Relaxed point defects in Mg10Sb2Te7 (R-3m)

Each is one defect in a periodic cell, named by the atoms that it adds and removes. Nearby atoms may have rearranged, and its site needn't be the most stable one. Unless it was free, the lattice is the bulk crystal's, which may come from another functional.

Te in place of one Mg atom (Mg39Sb8Te29, charge +1, atomic moments summing to 0.5 μB), relaxed in r2SCAN+rVV10:
76
Lattice="-8.5906 0 0 -4.2953 -7.4397 0 -4.2953 -2.4799 31.0457" pbc="T T T"
Mg -7.614 -3.226 0.763
Mg -6.068 -6.661 0.958
Mg -11.154 -5.705 0.985
Te -4.104 -1.354 1.614
Sb -4.845 -4.121 1.825
Sb -8.511 -5.488 2.002
Sb -1.238 -1.713 1.952
Sb -6.958 -0.93 1.983
Mg -6.719 -3.772 3.905
Mg -10.861 -3.532 3.911
Mg -8.891 -7.497 4.031
Mg -12.996 -7.516 4.057
Te -6.532 -6.28 5.484
Te -10.913 -6.043 5.453
Te -8.632 -2.557 5.638
Te -4.42 -2.471 5.55
Mg -8.663 -7.509 7.284
Mg -12.994 -7.427 7.288
Mg -6.519 -3.777 7.269
Mg -10.837 -3.74 7.287
Te -8.661 -5.033 8.857
Te -4.393 -4.981 8.882
Te -2.21 -1.282 8.878
Te -6.537 -1.247 8.858
Mg -8.647 -7.453 10.579
Mg -12.918 -7.44 10.589
Mg -10.77 -3.734 10.584
Mg -6.49 -3.728 10.576
Te -10.76 -6.185 12.204
Te -6.461 -6.199 12.191
Te -8.601 -2.479 12.184
Te -4.315 -2.472 12.19
Mg -12.908 -7.439 13.891
Mg -8.605 -7.447 13.885
Mg -10.759 -3.725 13.891
Mg -6.457 -3.731 13.885
Te -8.609 -4.967 15.513
Te -4.313 -4.966 15.519
Te -2.166 -1.25 15.508
Te -6.458 -1.25 15.511
Mg -10.752 -6.215 17.16
Mg -6.464 -6.213 17.168
Mg -8.607 -2.492 17.161
Mg -4.314 -2.49 17.165
Te -12.9 -7.459 18.822
Te -8.616 -7.455 18.841
Te -10.761 -3.735 18.837
Te -6.457 -3.739 18.838
Mg -10.73 -6.191 20.464
Mg -6.435 -6.194 20.478
Mg -8.59 -2.467 20.467
Mg -4.28 -2.486 20.471
Te -10.692 -8.656 22.14
Te -12.832 -4.962 22.148
Te -14.999 -8.623 22.159
Te -8.548 -4.896 22.189
Mg -10.681 -6.177 23.755
Mg -6.403 -6.169 23.796
Mg -4.254 -2.461 23.764
Mg -8.53 -2.387 23.763
Te -12.82 -7.427 25.538
Te -8.579 -7.425 25.477
Te -6.284 -3.744 25.487
Te -10.729 -3.582 25.457
Mg -10.543 -6.006 26.985
Mg -8.411 -2.399 27.003
Mg -6.466 -6.112 27.151
Mg -4.146 -2.442 27.168
Sb -8.555 -4.541 28.74
Sb -10.414 -9.321 29.13
Sb -15.364 -8.19 29.108
Sb -12.397 -5.478 29.051
Mg -9.261 -6.875 29.992
Mg -12.759 -8.11 30.074
Mg -10.715 -3.405 30.136
Mg -6.179 -4.473 30.272

Sb in place of one Mg atom (Mg39Sb9Te28, charge +1), loosely relaxed in r2SCAN+rVV10:
76
Lattice="-8.5906 0 0 -4.2953 -7.4397 0 -4.2953 -2.4799 31.0457" pbc="T T T"
Mg -8.776 -2.872 0.813
Sb -4.463 -1.79 0.808
Mg -6.071 -6.161 0.858
Mg -10.789 -6.074 0.856
Sb -4.222 -4.408 1.908
Sb -7.05 -1.1 1.978
Sb -8.428 -5.291 2.051
Sb -1.863 -1.15 2.148
Mg -10.534 -3.684 3.714
Mg -6.477 -3.672 3.746
Mg -8.48 -7.442 3.911
Mg -12.885 -7.453 4.159
Te -10.705 -6.106 5.4
Te -4.281 -2.421 5.403
Te -6.39 -6.116 5.511
Te -8.528 -2.543 5.557
Mg -8.609 -7.479 7.221
Mg -10.729 -3.717 7.189
Mg -6.399 -3.679 7.223
Mg -12.909 -7.412 7.309
Te -8.586 -4.99 8.825
Te -4.288 -4.935 8.841
Te -2.153 -1.253 8.824
Te -6.463 -1.218 8.841
Mg -12.865 -7.41 10.592
Mg -8.574 -7.412 10.563
Mg -10.701 -3.713 10.551
Mg -6.429 -3.711 10.559
Te -10.711 -6.17 12.198
Te -6.407 -6.178 12.188
Te -8.558 -2.458 12.183
Te -4.266 -2.452 12.184
Mg -12.878 -7.438 13.914
Mg -8.588 -7.446 13.901
Mg -10.74 -3.715 13.897
Mg -6.432 -3.713 13.898
Te -8.592 -4.964 15.531
Te -4.3 -4.962 15.541
Te -10.741 -1.245 15.534
Te -6.443 -1.246 15.541
Mg -10.747 -6.212 17.205
Mg -6.465 -6.213 17.206
Mg -8.605 -2.504 17.207
Mg -4.308 -2.499 17.215
Te -12.916 -7.476 18.874
Te -8.627 -7.477 18.891
Te -10.771 -3.756 18.886
Te -6.475 -3.753 18.882
Mg -10.767 -6.232 20.539
Mg -6.463 -6.23 20.535
Mg -8.598 -2.492 20.539
Mg -4.307 -2.518 20.549
Te -15.03 -8.695 22.237
Te -10.718 -8.702 22.237
Te -12.894 -4.993 22.222
Te -8.595 -4.958 22.233
Mg -10.737 -6.216 23.866
Mg -6.506 -6.226 23.862
Mg -8.575 -2.496 23.872
Mg -4.273 -2.542 23.882
Te -12.911 -7.476 25.55
Te -8.637 -7.507 25.577
Te -10.759 -3.766 25.575
Te -6.447 -3.789 25.607
Mg -10.814 -6.287 27.217
Mg -6.559 -6.271 27.225
Mg -8.464 -2.322 27.22
Mg -4.238 -2.651 27.252
Sb -8.792 -4.721 28.692
Sb -15.027 -8.701 28.941
Sb -10.469 -8.748 29.002
Sb -12.998 -5.263 28.984
Mg -8.459 -7.106 29.948
Mg -6.486 -3.815 30.016
Mg -12.732 -7.801 30.092
Mg -11.091 -3.716 30.068

Mg in place of one Te atom (Mg41Sb8Te27, charge +2), loosely relaxed in r2SCAN+rVV10:
76
Lattice="-8.5906 0 0 -4.2953 -7.4397 0 -4.2953 -2.4799 31.0457" pbc="T T T"
Mg -11 -6.275 0.944
Mg -6.203 -6.194 0.853
Mg -8.593 -2.59 0.898
Mg -4.311 -2.33 0.882
Sb -8.607 -5.193 1.748
Sb -2.108 -1.24 2.084
Sb -4.335 -4.736 2.334
Sb -6.488 -1.326 2.263
Mg -10.372 -3.877 3.515
Mg -8.604 -7.247 3.637
Mg -6.89 -3.961 3.577
Mg -12.877 -7.359 3.739
Mg -4.377 -2.701 4.841
Te -10.685 -6.15 5.439
Te -6.499 -6.222 5.444
Te -8.64 -2.521 5.437
Mg -12.881 -7.433 7.204
Mg -6.619 -3.817 7.24
Mg -8.618 -7.306 7.259
Mg -10.595 -3.82 7.27
Te -4.313 -4.919 8.671
Te -6.421 -1.282 8.68
Te -2.185 -1.267 8.745
Te -8.592 -4.983 8.942
Mg -12.837 -7.397 10.547
Mg -8.515 -7.458 10.617
Mg -6.38 -3.677 10.589
Mg -10.71 -3.641 10.614
Te -10.704 -6.172 12.146
Te -6.363 -6.164 12.148
Te -8.524 -2.412 12.144
Te -4.262 -2.457 12.183
Mg -12.86 -7.425 13.916
Mg -8.576 -7.428 13.945
Mg -10.718 -3.72 13.943
Mg -6.435 -3.721 13.937
Te -15.015 -8.674 15.523
Te -10.724 -8.677 15.531
Te -12.869 -4.956 15.534
Te -8.577 -4.954 15.516
Mg -10.748 -6.217 17.238
Mg -6.443 -6.215 17.238
Mg -8.592 -2.488 17.237
Mg -4.295 -2.492 17.231
Te -12.908 -7.47 18.902
Te -8.615 -7.471 18.897
Te -10.76 -3.747 18.894
Te -6.462 -3.748 18.896
Mg -10.745 -6.211 20.571
Mg -6.456 -6.211 20.571
Mg -8.595 -2.492 20.567
Mg -4.298 -2.501 20.571
Te -15.017 -8.669 22.268
Te -10.718 -8.671 22.283
Te -12.873 -4.963 22.277
Te -8.579 -4.944 22.258
Mg -10.722 -6.196 23.899
Mg -6.47 -6.203 23.905
Mg -8.577 -2.474 23.893
Mg -4.283 -2.497 23.901
Te -8.618 -7.461 25.633
Te -10.744 -3.739 25.618
Te -12.921 -7.455 25.673
Te -6.46 -3.758 25.654
Mg -8.584 -2.442 27.217
Mg -10.734 -6.2 27.263
Mg -6.527 -6.224 27.275
Mg -4.272 -2.568 27.265
Sb -15.1 -8.726 29.034
Sb -10.592 -8.701 28.983
Sb -12.899 -5.069 28.986
Sb -8.626 -4.753 29.013
Mg -12.851 -7.606 29.938
Mg -8.556 -7.24 29.949
Mg -10.863 -3.757 30.135
Mg -6.38 -3.731 30.117

Mg in place of one Te atom (Mg41Sb8Te27, charge -2), relaxed in r2SCAN+rVV10:
76
Lattice="-8.5906 0 0 -4.2953 -7.4397 0 -4.2953 -2.4799 31.0457" pbc="T T T"
Mg -8.64 -2.502 0.843
Mg -11.176 -5.895 0.927
Mg -4.332 -2.656 0.972
Mg -5.692 -5.988 1.23
Sb -8.405 -5.164 1.814
Sb -6.524 -1.086 1.936
Sb -2.15 -1.133 2.024
Sb -4.096 -4.493 3.103
Mg -6.694 -3.517 3.51
Mg -10.099 -3.673 3.597
Mg -8.706 -7.459 3.682
Mg -12.803 -7.378 3.831
Mg -4.08 -2.502 5.183
Te -10.607 -6.216 5.586
Te -6.398 -6.188 5.595
Te -8.438 -2.441 5.555
Mg -8.526 -7.501 7.023
Mg -12.831 -7.329 7.179
Mg -10.84 -3.788 7.168
Mg -6.316 -3.81 7.22
Te -8.599 -4.955 8.886
Te -6.429 -1.292 8.862
Te -2.12 -1.274 8.886
Te -4.288 -5.024 8.994
Mg -8.576 -7.444 10.446
Mg -12.893 -7.489 10.535
Mg -10.712 -3.71 10.514
Mg -6.478 -3.721 10.528
Te -10.718 -6.199 12.213
Te -6.454 -6.182 12.243
Te -4.288 -2.459 12.211
Te -8.582 -2.467 12.252
Mg -8.604 -7.431 13.846
Mg -12.903 -7.423 13.866
Mg -10.768 -3.733 13.865
Mg -6.455 -3.729 13.875
Te -8.629 -4.972 15.546
Te -4.328 -4.974 15.543
Te -6.475 -1.256 15.545
Te -2.178 -1.248 15.536
Mg -10.78 -6.228 17.206
Mg -6.499 -6.229 17.213
Mg -8.636 -2.499 17.195
Mg -4.34 -2.491 17.199
Te -10.803 -3.754 18.827
Te -12.952 -7.478 18.866
Te -8.658 -7.477 18.858
Te -6.508 -3.76 18.861
Mg -8.655 -2.514 20.55
Mg -10.793 -6.199 20.561
Mg -6.493 -6.216 20.577
Mg -4.327 -2.515 20.554
Te -15.084 -8.724 22.159
Te -10.775 -8.702 22.167
Te -12.914 -4.959 22.161
Te -8.659 -4.967 22.155
Mg -10.826 -6.3 23.931
Mg -6.525 -6.264 23.901
Mg -8.626 -2.502 23.913
Mg -4.402 -2.509 23.939
Te -12.998 -7.457 25.437
Te -6.515 -3.842 25.431
Te -8.638 -7.463 25.515
Te -10.807 -3.791 25.539
Mg -6.465 -6.148 27.342
Mg -8.762 -2.587 27.262
Mg -10.734 -6.137 27.369
Mg -4.135 -2.507 27.355
Sb -10.812 -8.808 28.403
Sb -12.911 -4.972 28.941
Sb -14.972 -8.568 28.973
Sb -8.561 -4.943 29.078
Mg -8.814 -7.599 29.833
Mg -12.627 -7.568 30.014
Mg -10.769 -3.618 30.108
Mg -6.427 -3.469 30.175

Mg in place of one Te atom (Mg41Sb8Te27, charge +1, atomic moments summing to 0.3 μB), relaxed in r2SCAN+rVV10:
76
Lattice="-8.5906 0 0 -4.2953 -7.4397 0 -4.2953 -2.4799 31.0457" pbc="T T T"
Mg -10.861 -6.165 0.902
Mg -8.669 -2.664 0.918
Mg -4.384 -2.267 0.926
Mg -6.168 -6.311 0.951
Sb -8.494 -5.229 1.905
Sb -6.616 -1.222 2.071
Sb -4.271 -4.732 2.185
Sb -2.165 -1.332 2.204
Mg -6.656 -3.804 3.573
Mg -8.74 -7.376 3.72
Mg -12.914 -7.325 3.71
Mg -10.343 -3.939 3.662
Mg -4 -2.527 5.077
Te -10.743 -6.219 5.447
Te -6.398 -6.147 5.431
Te -8.471 -2.488 5.435
Mg -8.61 -7.383 7.088
Mg -10.595 -3.84 7.131
Mg -12.898 -7.426 7.156
Mg -6.565 -3.83 7.209
Te -4.292 -4.937 8.735
Te -6.415 -1.292 8.711
Te -2.19 -1.294 8.674
Te -8.602 -5.026 8.849
Mg -8.561 -7.483 10.509
Mg -12.846 -7.411 10.482
Mg -10.747 -3.684 10.511
Mg -6.391 -3.699 10.529
Te -10.705 -6.181 12.132
Te -6.397 -6.186 12.115
Te -8.56 -2.435 12.106
Te -4.26 -2.453 12.165
Mg -12.876 -7.438 13.854
Mg -8.592 -7.424 13.881
Mg -10.736 -3.721 13.878
Mg -6.452 -3.723 13.877
Te -8.595 -4.955 15.506
Te -4.301 -4.969 15.515
Te -6.447 -1.251 15.51
Te -2.151 -1.241 15.508
Mg -10.766 -6.222 17.22
Mg -6.461 -6.218 17.216
Mg -8.611 -2.485 17.214
Mg -4.319 -2.494 17.212
Te -12.93 -7.473 18.894
Te -8.623 -7.459 18.894
Te -6.486 -3.754 18.888
Te -10.772 -3.742 18.891
Mg -10.759 -6.2 20.577
Mg -6.456 -6.196 20.582
Mg -8.599 -2.48 20.575
Mg -4.316 -2.492 20.576
Te -15.038 -8.659 22.274
Te -10.715 -8.66 22.272
Te -12.877 -4.953 22.274
Te -8.597 -4.929 22.27
Mg -10.73 -6.188 23.942
Mg -6.474 -6.191 23.94
Mg -4.295 -2.485 23.941
Mg -8.582 -2.44 23.921
Te -8.633 -7.44 25.648
Te -10.767 -3.719 25.645
Te -6.463 -3.744 25.649
Te -12.908 -7.456 25.658
Mg -10.738 -6.203 27.327
Mg -6.534 -6.201 27.322
Mg -4.29 -2.575 27.328
Mg -8.581 -2.423 27.28
Sb -15.089 -8.645 29.008
Sb -12.921 -5.135 29.02
Sb -8.685 -4.745 29.014
Sb -10.564 -8.733 29.061
Mg -12.814 -7.658 30.056
Mg -8.566 -7.215 30.113
Mg -6.418 -3.785 30.148
Mg -10.934 -3.685 30.132

Mg in place of one Sb atom (Mg41Sb7Te28, charge +1, atomic moments summing to 0.6 μB), loosely relaxed in r2SCAN+rVV10:
76
Lattice="-8.5906 0 0 -4.2953 -7.4397 0 -4.2953 -2.4799 31.0457" pbc="T T T"
Mg -4.318 -2.497 0.861
Mg -10.268 -5.968 1.004
Mg -6.944 -6.009 0.974
Mg -8.688 -3.014 0.998
Sb -2.098 -1.203 1.907
Sb -4.334 -5.075 1.963
Sb -6.57 -1.245 1.959
Mg -4.292 -0.448 3.543
Mg -2.516 -3.468 3.57
Mg -12.904 -7.451 3.673
Mg -8.634 -4.994 3.669
Mg -5.993 -3.463 3.742
Te -6.417 -6.075 5.323
Te -8.492 -2.492 5.33
Te -10.685 -6.156 5.374
Te -4.186 -2.396 5.58
Mg -12.847 -7.426 7.202
Mg -8.572 -7.31 7.158
Mg -10.631 -3.757 7.163
Mg -6.431 -3.713 7.202
Te -2.103 -1.212 8.748
Te -4.27 -4.965 8.774
Te -8.559 -4.938 8.818
Te -6.431 -1.219 8.776
Mg -12.854 -7.416 10.538
Mg -8.546 -7.422 10.538
Mg -10.709 -3.677 10.539
Mg -6.382 -3.678 10.556
Te -10.692 -6.163 12.141
Te -6.402 -6.164 12.148
Te -8.548 -2.448 12.149
Te -4.247 -2.441 12.142
Mg -12.875 -7.432 13.887
Mg -8.584 -7.423 13.896
Mg -10.722 -3.72 13.897
Mg -6.446 -3.721 13.905
Te -15.028 -8.677 15.512
Te -8.589 -4.959 15.519
Te -4.292 -4.957 15.51
Te -6.439 -1.24 15.508
Mg -10.756 -6.216 17.223
Mg -6.453 -6.215 17.222
Mg -8.604 -2.489 17.222
Mg -4.305 -2.49 17.213
Te -12.915 -7.466 18.882
Te -8.621 -7.469 18.874
Te -10.771 -3.747 18.875
Te -6.468 -3.746 18.875
Mg -10.741 -6.205 20.571
Mg -6.464 -6.205 20.57
Mg -8.602 -2.5 20.57
Mg -4.305 -2.488 20.558
Te -15.03 -8.675 22.236
Te -10.731 -8.676 22.242
Te -12.88 -4.952 22.241
Te -8.587 -4.956 22.244
Mg -10.775 -6.221 23.917
Mg -6.445 -6.216 23.916
Mg -8.6 -2.484 23.916
Mg -4.306 -2.489 23.891
Te -12.933 -7.481 25.607
Te -8.627 -7.454 25.596
Te -10.758 -3.757 25.596
Te -6.487 -3.759 25.602
Mg -4.31 -2.49 27.201
Mg -10.758 -6.206 27.291
Mg -6.503 -6.222 27.299
Mg -8.615 -2.533 27.297
Sb -10.703 -8.708 28.916
Sb -12.919 -4.908 28.907
Sb -15.072 -8.725 28.972
Sb -8.617 -4.974 29.04
Mg -12.893 -7.437 29.663
Mg -8.605 -7.51 30.114
Mg -10.82 -3.733 30.122
Mg -6.441 -3.707 30.092

Mg in place of one Sb atom (Mg41Sb7Te28, charge +3), relaxed in r2SCAN+rVV10:
76
Lattice="-8.5906 0 0 -4.2953 -7.4397 0 -4.2953 -2.4799 31.0457" pbc="T T T"
Mg -10.343 -5.94 0.822
Mg -4.34 -2.467 0.84
Mg -6.695 -6.039 0.852
Mg -8.57 -2.805 0.872
Sb -2.11 -1.224 1.946
Sb -4.256 -5.023 1.964
Sb -6.499 -1.123 1.974
Mg -12.912 -7.43 3.639
Mg -8.609 -4.962 3.594
Mg -6.006 -3.439 3.712
Mg -2.58 -3.435 3.761
Mg -4.261 -0.509 3.759
Te -6.513 -6.119 5.188
Te -8.563 -2.557 5.182
Te -10.654 -6.131 5.275
Te -4.302 -2.473 5.709
Mg -12.963 -7.519 7.286
Mg -8.672 -7.357 7.273
Mg -10.717 -3.841 7.277
Mg -6.554 -3.79 7.253
Te -4.345 -5.043 8.691
Te -6.513 -1.259 8.712
Te -2.188 -1.274 8.742
Te -8.613 -4.974 8.835
Mg -12.865 -7.426 10.592
Mg -8.533 -7.404 10.638
Mg -10.679 -3.674 10.639
Mg -6.409 -3.696 10.614
Te -10.705 -6.171 12.129
Te -4.26 -2.453 12.099
Te -6.399 -6.167 12.164
Te -8.545 -2.448 12.171
Mg -12.879 -7.437 13.934
Mg -8.591 -7.433 13.943
Mg -10.726 -3.731 13.945
Mg -6.453 -3.731 13.951
Te -12.882 -4.957 15.507
Te -8.594 -4.967 15.526
Te -6.436 -1.243 15.506
Te -2.15 -1.245 15.505
Mg -10.759 -6.222 17.22
Mg -6.454 -6.222 17.217
Mg -8.607 -2.492 17.215
Mg -4.305 -2.492 17.208
Te -12.916 -7.471 18.87
Te -8.62 -7.47 18.88
Te -6.473 -3.75 18.871
Te -10.767 -3.748 18.877
Mg -10.747 -6.212 20.526
Mg -6.464 -6.21 20.526
Mg -8.603 -2.505 20.524
Mg -4.308 -2.498 20.509
Te -15.011 -8.665 22.247
Te -10.722 -8.672 22.238
Te -12.871 -4.957 22.237
Te -8.58 -4.954 22.257
Mg -10.75 -6.213 23.843
Mg -6.42 -6.197 23.844
Mg -8.568 -2.459 23.838
Mg -4.273 -2.477 23.804
Te -8.605 -7.462 25.615
Te -10.746 -3.742 25.6
Te -6.453 -3.745 25.6
Te -12.898 -7.458 25.662
Mg -4.276 -2.499 27.107
Mg -10.715 -6.196 27.195
Mg -6.519 -6.169 27.213
Mg -8.585 -2.554 27.191
Sb -10.588 -8.776 29
Sb -15.02 -8.653 28.978
Sb -8.642 -4.94 28.973
Sb -12.894 -4.816 29.007
Mg -12.774 -7.402 29.383
Mg -8.548 -7.42 30.07
Mg -6.504 -3.769 30.121
Mg -10.755 -3.652 30.099

Mg in place of one Sb atom (Mg41Sb7Te28, charge -1), loosely relaxed in r2SCAN+rVV10:
76
Lattice="-8.5906 0 0 -4.2953 -7.4397 0 -4.2953 -2.4799 31.0457" pbc="T T T"
Mg -4.421 -2.537 0.868
Mg -10.252 -5.964 1.064
Mg -7.204 -6.095 1.369
Mg -8.686 -3.315 1.442
Sb -2.096 -1.357 1.862
Sb -6.706 -1.235 1.924
Sb -4.497 -5.119 1.983
Mg -4.346 -0.466 3.334
Mg -2.526 -3.622 3.489
Mg -13.014 -7.488 3.676
Mg -6.113 -3.417 3.721
Mg -8.617 -5.12 3.869
Te -10.728 -6.095 5.469
Te -6.316 -6.039 5.54
Te -8.453 -2.357 5.548
Te -4.173 -2.33 5.501
Mg -8.502 -7.249 7.086
Mg -10.586 -3.657 7.117
Mg -12.809 -7.361 7.216
Mg -6.338 -3.603 7.189
Te -8.52 -4.881 8.839
Te -2.085 -1.165 8.821
Te -4.206 -4.86 8.869
Te -6.346 -1.142 8.858
Mg -12.807 -7.356 10.513
Mg -8.504 -7.361 10.501
Mg -10.663 -3.628 10.507
Mg -6.334 -3.617 10.522
Te -10.65 -6.113 12.187
Te -6.361 -6.114 12.155
Te -8.507 -2.397 12.151
Te -4.199 -2.386 12.203
Mg -12.836 -7.393 13.856
Mg -8.545 -7.38 13.874
Mg -10.686 -3.675 13.874
Mg -6.391 -3.67 13.864
Te -14.986 -8.636 15.493
Te -10.711 -8.649 15.509
Te -12.855 -4.936 15.51
Te -8.544 -4.913 15.495
Mg -10.727 -6.19 17.193
Mg -6.424 -6.187 17.209
Mg -8.575 -2.463 17.213
Mg -4.287 -2.475 17.192
Te -8.603 -7.454 18.795
Te -10.753 -3.733 18.801
Te -12.891 -7.452 18.856
Te -6.447 -3.732 18.853
Mg -10.722 -6.207 20.545
Mg -4.282 -2.474 20.55
Mg -6.461 -6.223 20.562
Mg -8.608 -2.498 20.568
Te -8.604 -4.98 22.133
Te -15.047 -8.695 22.154
Te -10.725 -8.688 22.171
Te -12.871 -4.964 22.169
Mg -10.821 -6.271 23.912
Mg -6.442 -6.226 23.908
Mg -4.369 -2.557 23.921
Mg -8.601 -2.539 23.915
Te -12.971 -7.548 25.477
Te -8.602 -7.461 25.515
Te -10.735 -3.764 25.509
Te -6.534 -3.81 25.46
Mg -4.195 -2.44 27.247
Mg -10.735 -6.308 27.279
Mg -6.563 -6.27 27.332
Mg -8.742 -2.561 27.366
Sb -12.938 -4.979 28.552
Sb -10.764 -8.86 28.654
Sb -15.075 -8.654 29.134
Sb -8.686 -5.013 29.115
Mg -12.74 -7.374 29.872
Mg -8.831 -7.629 30.123
Mg -11.018 -3.791 30.078
Mg -6.336 -3.813 30.059

Mg in place of one Sb atom (Mg41Sb7Te28, charge -3), loosely relaxed in r2SCAN+rVV10:
76
Lattice="-8.5906 0 0 -4.2953 -7.4397 0 -4.2953 -2.4799 31.0457" pbc="T T T"
Mg -4.326 -2.5 0.852
Mg -10.078 -5.826 1.29
Mg -7.102 -5.862 1.681
Mg -8.618 -3.207 1.684
Sb -4.278 -5.176 1.756
Sb -6.611 -1.122 1.764
Sb -2.083 -1.199 1.912
Mg -2.497 -3.609 3.409
Mg -6.094 -3.515 3.353
Mg -4.386 -0.346 3.406
Mg -12.939 -7.482 3.634
Mg -8.581 -4.94 3.983
Te -4.355 -2.507 5.447
Te -10.875 -6.287 5.565
Te -6.449 -6.3 5.619
Te -8.687 -2.431 5.622
Mg -6.52 -3.76 7.013
Mg -8.638 -7.442 7.059
Mg -10.773 -3.763 7.055
Mg -12.923 -7.455 7.216
Te -8.605 -4.969 8.868
Te -4.303 -4.921 8.903
Te -6.414 -1.264 8.907
Te -2.194 -1.269 8.923
Mg -12.872 -7.427 10.474
Mg -8.581 -7.433 10.467
Mg -10.732 -3.71 10.467
Mg -6.433 -3.707 10.455
Te -10.701 -6.165 12.22
Te -6.398 -6.151 12.194
Te -8.542 -2.448 12.194
Te -4.253 -2.442 12.251
Mg -12.859 -7.416 13.831
Mg -8.553 -7.409 13.838
Mg -10.705 -3.686 13.837
Mg -6.409 -3.689 13.83
Te -15.001 -8.652 15.517
Te -10.728 -8.665 15.527
Te -12.871 -4.953 15.526
Te -8.568 -4.936 15.506
Mg -10.735 -6.197 17.181
Mg -6.431 -6.192 17.193
Mg -8.579 -2.469 17.195
Mg -4.295 -2.479 17.177
Te -8.602 -7.454 18.794
Te -10.755 -3.73 18.795
Te -6.453 -3.733 18.84
Te -12.898 -7.451 18.85
Mg -10.728 -6.198 20.545
Mg -6.447 -6.207 20.559
Mg -8.594 -2.484 20.561
Mg -4.279 -2.471 20.55
Te -15.043 -8.687 22.111
Te -10.711 -8.678 22.142
Te -8.605 -4.97 22.086
Te -12.864 -4.943 22.141
Mg -10.8 -6.252 23.932
Mg -6.451 -6.221 23.916
Mg -8.598 -2.515 23.922
Mg -4.353 -2.529 23.967
Te -12.922 -7.486 25.417
Te -6.506 -3.783 25.409
Te -8.593 -7.429 25.465
Te -10.72 -3.749 25.471
Mg -10.686 -6.201 27.355
Mg -6.487 -6.193 27.362
Mg -8.644 -2.515 27.38
Mg -4.037 -2.341 27.35
Sb -10.686 -8.763 28.6
Sb -12.892 -4.892 28.602
Sb -14.891 -8.564 29.032
Sb -8.574 -4.951 29.062
Mg -8.663 -7.605 30.035
Mg -12.611 -7.295 30.047
Mg -10.897 -3.665 30.033
Mg -6.278 -3.651 30.129

Mg in place of one Sb atom (Mg41Sb7Te28, charge +2, atomic moments summing to 0.3 μB), loosely relaxed in r2SCAN+rVV10:
76
Lattice="-8.5906 0 0 -4.2953 -7.4397 0 -4.2953 -2.4799 31.0457" pbc="T T T"
Mg -10.308 -5.973 0.844
Mg -4.274 -2.478 0.836
Mg -6.838 -5.947 0.862
Mg -8.617 -2.925 0.884
Sb -2.09 -1.167 1.936
Sb -4.254 -5.041 1.964
Sb -6.489 -1.199 1.963
Mg -12.881 -7.44 3.659
Mg -8.61 -4.964 3.734
Mg -5.996 -3.473 3.711
Mg -2.55 -3.414 3.678
Mg -4.267 -0.497 3.692
Te -6.458 -6.128 5.277
Te -8.554 -2.507 5.275
Te -10.681 -6.168 5.351
Te -4.258 -2.46 5.655
Mg -8.622 -7.355 7.242
Mg -10.683 -3.795 7.245
Mg -6.5 -3.766 7.244
Mg -12.895 -7.461 7.268
Te -8.585 -4.959 8.832
Te -4.313 -5.004 8.767
Te -6.478 -1.252 8.769
Te -2.136 -1.237 8.766
Mg -12.858 -7.421 10.59
Mg -8.549 -7.425 10.601
Mg -10.71 -3.679 10.6
Mg -6.394 -3.685 10.606
Te -10.696 -6.168 12.147
Te -4.251 -2.448 12.144
Te -6.409 -6.168 12.165
Te -8.554 -2.452 12.169
Mg -12.877 -7.434 13.922
Mg -8.587 -7.425 13.933
Mg -10.722 -3.724 13.934
Mg -6.449 -3.724 13.943
Te -15.029 -8.678 15.518
Te -10.733 -8.677 15.516
Te -12.88 -4.957 15.516
Te -8.59 -4.962 15.534
Mg -10.758 -6.217 17.233
Mg -6.451 -6.218 17.227
Mg -8.605 -2.487 17.227
Mg -4.304 -2.49 17.219
Te -12.919 -7.469 18.883
Te -8.619 -7.468 18.884
Te -10.767 -3.746 18.883
Te -6.472 -3.748 18.873
Mg -4.313 -2.495 20.538
Mg -10.746 -6.209 20.555
Mg -6.464 -6.205 20.552
Mg -8.601 -2.502 20.551
Te -15.027 -8.674 22.238
Te -10.733 -8.674 22.24
Te -12.882 -4.956 22.238
Te -8.588 -4.955 22.244
Mg -4.3 -2.484 23.848
Mg -10.764 -6.216 23.881
Mg -6.44 -6.215 23.875
Mg -8.598 -2.475 23.874
Te -12.92 -7.47 25.623
Te -8.631 -7.456 25.591
Te -10.766 -3.76 25.59
Te -6.483 -3.755 25.603
Mg -4.331 -2.5 27.149
Mg -10.743 -6.196 27.246
Mg -6.5 -6.212 27.233
Mg -8.611 -2.539 27.228
Sb -15.084 -8.738 28.898
Sb -10.676 -8.679 28.953
Sb -8.577 -4.957 28.998
Sb -12.89 -4.877 28.96
Mg -12.91 -7.436 29.569
Mg -8.56 -7.469 30.078
Mg -10.75 -3.721 30.094
Mg -6.434 -3.684 30.094
